Relaxed crystal structures

ThAl4Si2 (Cmmm), relaxed in r2SCAN:
{"group": "Cmmm", "cell": {"a": 4.097, "b": 15.085, "c": 4.038}, "sites": [["Th", "2a", 0, 0, 0], ["Al", "4i", 0, 0.3127, 0], ["Al", "4j", 0, 0.1855, 0.5], ["Si", "4j", 0, 0.4228, 0.5]]}

LaAg4Si2 (Cmmm), relaxed in r2SCAN:
{"group": "Cmmm", "cell": {"a": 4.306, "b": 14.442, "c": 4.301}, "sites": [["La", "2a", 0, 0, 0], ["Ag", "4i", 0, 0.3188, 0], ["Ag", "4j", 0, 0.1811, 0.5], ["Si", "4j", 0, 0.4184, 0.5]]}

PrRe4Si2 (Cmmm), relaxed in r2SCAN:
{"group": "Cmmm", "cell": {"a": 4.179, "b": 13.913, "c": 4.148}, "sites": [["Pr", "2a", 0, 0, 0], ["Re", "4i", 0, 0.3027, 0], ["Re", "4j", 0, 0.1925, 0.5], ["Si", "4j", 0, 0.4095, 0.5]]}

NaZn2Al4 (Cmmm), relaxed in r2SCAN:
{"group": "Cmmm", "cell": {"a": 4.055, "b": 15.875, "c": 3.937}, "sites": [["Na", "2a", 0, 0, 0], ["Zn", "4j", 0, 0.4226, 0.5], ["Al", "4i", 0, 0.3111, 0], ["Al", "4j", 0, 0.1833, 0.5]]}

SrAg4Si2 (Cmmm), relaxed in r2SCAN:
{"group": "Cmmm", "cell": {"a": 4.404, "b": 13.941, "c": 4.422}, "sites": [["Sr", "2a", 0, 0, 0], ["Ag", "4i", 0, 0.3192, 0], ["Ag", "4j", 0, 0.1818, 0.5], ["Si", "4j", 0, 0.415, 0.5]]}

PrTc4Si2 (Cmmm), relaxed in r2SCAN:
{"group": "Cmmm", "cell": {"a": 4.144, "b": 13.829, "c": 4.137}, "sites": [["Pr", "2a", 0, 0, 0], ["Tc", "4i", 0, 0.3025, 0], ["Tc", "4j", 0, 0.1943, 0.5], ["Si", "4j", 0, 0.4085, 0.5]]}

PrRe4Si2 (Cmmm), relaxed in PBEsol:
{"group": "Cmmm", "cell": {"a": 4.114, "b": 14.036, "c": 4.081}, "sites": [["Pr", "2a", 0, 0, 0], ["Re", "4i", 0, 0.3042, 0], ["Re", "4j", 0, 0.1896, 0.5], ["Si", "4j", 0, 0.411, 0.5]]}
